Relaxed surfaces of Pb4Sn2TeTiO13 (P21)

Miller indices refer to the conventional cell with roughly a = 7.4 Å, b = 10.6 Å, c = 7.5 Å, beta = 90.2°. A slab's termination, or an adsorbate's site, needn't be the most stable one. Unless it was free, the lattice is the bulk crystal's, which may come from another functional.

A (001) slab (52 O, 16 Pb, 8 Sn, 4 Te and 4 Ti atoms), relaxed in r2SCAN:
84
Lattice="7.4283 0 0 0 10.5702 0 0 0 30.5274" pbc="T T F"
O 0.94 4.673 6.701
O 3.523 5.02 7.703
Pb 5.54 3.67 7.769
Te 2.002 3.89 7.929
O 3.273 2.473 8.134
O 0.524 2.609 8.218
O 5.544 1.794 9.324
Pb 3.753 6.625 9.547
O 1.703 4.654 9.62
O 5.514 8.211 9.618
O 1.95 0.581 9.671
O 5.602 5.235 9.699
Pb 7.294 6.811 9.706
Sn 0.082 1.421 9.761
Ti 3.648 1.407 9.849
O 4.16 0.054 11.059
O 3.295 2.672 11.051
O 7.109 10.532 11.097
O 0.37 2.644 11.301
Pb 1.902 9.311 11.328
Sn 5.577 9.189 11.392
Sn 1.829 4.034 11.579
Pb 5.579 4.18 11.703
O 7.121 7.927 11.834
O 0.3 5.324 11.857
O 3.302 5.38 11.906
O 4.079 7.955 12.029
Pb 7.423 1.291 13.323
Ti 3.714 6.686 13.261
O 1.9 10.565 13.332
O 5.502 5.932 13.397
Sn 7.427 6.637 13.382
O 5.59 9.934 13.414
Pb 3.781 1.269 13.464
O 1.892 3.245 13.5
O 1.901 7.351 13.531
O 4.188 7.942 14.839
O 0.425 5.211 14.888
O 3.254 5.252 14.94
O 6.963 7.988 14.881
Pb 1.906 9.155 15.175
Te 5.543 9.254 15.227
Te 1.863 3.969 15.301
Pb 5.5 3.87 15.353
O 0.443 2.703 15.646
O 4.152 10.537 15.587
O 6.982 10.496 15.64
O 3.219 2.657 15.689
O 5.506 2.066 16.996
O 5.514 8.53 17.028
O 1.904 0.647 17.13
Sn 7.408 1.351 17.146
O 1.817 4.649 17.114
Pb 3.626 6.554 17.063
O 5.506 5.28 17.196
Pb 7.412 6.576 17.205
Ti 3.693 1.401 17.267
O 3.328 2.67 18.498
O 4.105 0.095 18.621
O 7.106 0.039 18.67
O 0.286 2.642 18.694
Pb 1.827 9.465 18.824
Sn 5.578 9.319 18.948
Sn 1.83 3.904 19.136
Pb 5.505 4.026 19.199
O 7.036 7.929 19.226
O 0.297 5.247 19.431
O 3.247 5.339 19.469
O 4.112 7.957 19.476
Ti 3.758 6.692 20.678
Pb 0.112 1.526 20.822
Sn 7.325 6.706 20.767
O 1.804 10.52 20.829
O 1.893 2.926 20.909
O 5.457 5.867 20.857
O 5.703 9.939 20.907
Pb 3.654 1.34 20.981
O 1.863 7.079 21.204
O 6.883 7.894 22.31
O 4.133 7.758 22.394
Te 5.405 9.175 22.598
Pb 1.866 8.955 22.758
O 3.884 10.305 22.825
O 6.467 9.958 23.826

A (011) slab (52 O, 16 Pb, 8 Sn, 4 Te and 4 Ti atoms), relaxed in r2SCAN with the first 33 atoms held:
84
Lattice="7.4283 0 0 -0.0217 12.9462 0 0 0 26.9527" pbc="T T F"
Sn 0.005 6.444 11.533
Ti 3.771 6.382 11.465
Sn 7.423 -0.001 11.573
Sn 1.85 3.221 11.562
Pb 5.603 3.157 11.596
Pb 1.932 9.599 11.592
Te 5.539 9.686 11.556
Ti 3.657 0.042 11.654
O 4.167 8.388 11.901
O 6.964 8.439 11.937
O 1.902 12.339 11.897
O 3.273 1.849 12.034
O 5.505 5.937 11.997
O 0.357 1.95 12.066
O 3.24 6.16 13.516
O 5.541 10.092 13.453
O 4.115 12.766 13.5
O 1.866 3.72 13.597
O 0.44 6.162 13.555
O 7.087 12.756 13.6
Pb 7.417 2.079 14.549
Pb 3.737 2.078 14.554
Te 1.868 5.374 14.611
Sn 5.557 11.845 14.602
Pb 5.475 5.311 14.682
Pb -0.01 8.647 14.683
Pb 3.67 8.642 14.683
Pb 1.804 11.79 14.651
O 1.878 1.036 15.374
O 5.528 7.522 15.392
O 1.852 7.003 15.647
O 7.049 10.945 15.633
O 0.443 4.599 15.661
O 6.751 8.475 7.375
O 1.828 12.39 7.51
O 0.352 1.883 7.567
O 3.283 1.903 7.576
O 5.542 5.495 7.622
Pb 3.705 4.14 8.398
Pb 7.412 4.211 8.38
Pb 7.087 10.45 8.352
Te 1.831 1.087 8.473
Sn 5.691 7.276 8.504
Pb 3.376 11.15 8.497
Pb 5.74 0.948 8.56
Pb 1.847 7.481 8.725
O 5.591 3.108 9.328
O 1.707 9.7 9.349
O 7.27 6.687 9.548
O 0.406 0.288 9.608
O 1.867 2.659 9.626
O 4.085 6.817 9.634
O 3.19 0.155 9.674
O 5.607 9.199 9.69
O 5.515 0.6 11.098
O 0.305 4.478 11.082
O 3.291 4.61 11.098
O 1.904 7.166 11.115
O 6.953 10.943 11.21
O 4.147 10.968 11.21
O 3.224 4.629 15.707
O 5.646 0.585 15.816
O 4.109 11.013 15.816
O 5.584 4.944 17.243
O 4.16 2.268 17.299
O 0.36 8.797 17.411
O 3.25 8.908 17.395
Te 5.514 0.976 17.633
Sn 0.048 4.378 17.639
Sn 1.847 7.416 17.642
Ti 3.764 10.702 17.566
Sn 7.35 10.773 17.622
O 6.873 2.32 17.743
O 1.876 11.294 17.72
Pb 1.919 1.228 17.932
Pb 5.509 7.334 17.929
Ti 3.737 4.33 18.038
O 1.811 3.603 18.105
O 5.475 10.287 18.185
O 4.149 12.736 18.201
O 6.93 12.759 18.163
O 0.349 6.247 18.313
O 3.3 6.234 18.253
O 4.34 3.91 19.502

A (110) slab (52 O, 16 Pb, 8 Sn, 4 Te and 4 Ti atoms), relaxed in r2SCAN with the first 31 atoms held:
84
Lattice="7.475 0 0 0.0215 12.9193 0 0 0 26.8549" pbc="T T F"
O 0.338 6.664 11.212
O 1.874 3.224 11.533
O 5.644 9.715 11.49
Ti 5.732 1.114 12.212
Pb 3.788 10.89 12.244
Pb 1.801 1.073 12.293
Pb 0.018 4.381 12.275
Sn 1.866 7.523 12.265
Pb 5.71 7.542 12.273
Pb 0.025 10.804 12.327
Pb 3.73 4.332 12.384
O 7.11 1.857 13.325
O 1.921 5.775 13.348
O 0.319 8.429 13.28
O 5.597 12.287 13.274
O 4.186 1.929 13.428
O 3.353 8.414 13.427
O 7.18 10.578 14.834
O 1.954 1.578 14.87
O 3.276 4.003 14.882
O 0.409 4.121 14.941
O 5.542 8.025 14.888
O 4.17 10.45 14.865
Te 3.74 2.183 15.282
Sn 7.474 2.164 15.303
Pb 5.696 5.43 15.286
Sn 0.023 8.631 15.292
Te 3.756 8.618 15.317
Pb 1.808 11.873 15.301
Sn 5.652 11.859 15.286
Ti 1.764 5.367 15.352
O 4.385 6.246 7.436
O 7.115 1.952 8.632
O 4.142 1.917 8.663
O 0.46 8.43 8.721
O 5.594 12.322 8.674
O 1.917 5.876 8.783
O 3.276 8.429 8.884
Pb 1.852 3.356 9.001
Pb 5.57 9.618 9.014
Te 3.75 6.512 9.098
Te 3.794 0.032 9.198
Sn 7.433 0.064 9.229
O 7.089 4.586 9.217
O 0.559 11.067 9.16
Sn 5.618 3.199 9.264
Sn 0.043 6.553 9.26
Ti 1.8 9.606 9.338
O 3.347 11.047 9.442
O 1.929 0.667 9.494
O 4.133 4.578 9.644
O 5.582 7.175 9.691
O 4.206 0.26 11.017
O 3.341 6.702 11.014
O 1.798 9.253 11.087
O 7.063 0.269 11.17
O 5.649 2.684 11.185
O 0.392 6.668 15.642
O 3.294 6.777 15.647
O 4.135 0.332 15.703
O 5.513 2.811 15.703
O 1.977 9.266 15.719
O 7.169 0.203 15.766
O 3.311 2.317 17.137
O 4.263 8.821 17.117
O 1.819 4.941 17.153
O 5.45 11.327 17.25
O 0.306 2.426 17.275
O 7.285 8.929 17.278
O 1.851 11.956 17.532
O 5.765 5.576 17.568
Ti 5.985 9.826 18.276
Pb 3.6 0.308 18.362
Pb 7.46 0.28 18.414
Sn 1.847 3.274 18.44
Pb 0.37 6.279 18.37
Pb 4.053 6.982 18.515
Pb 1.644 9.856 18.45
Pb 5.615 3.509 18.552
O 1.845 1.404 19.261
O 3.533 4.087 19.256
O 0.256 4.251 19.346
O 7.243 10.712 19.264
O 5.337 8.558 19.405
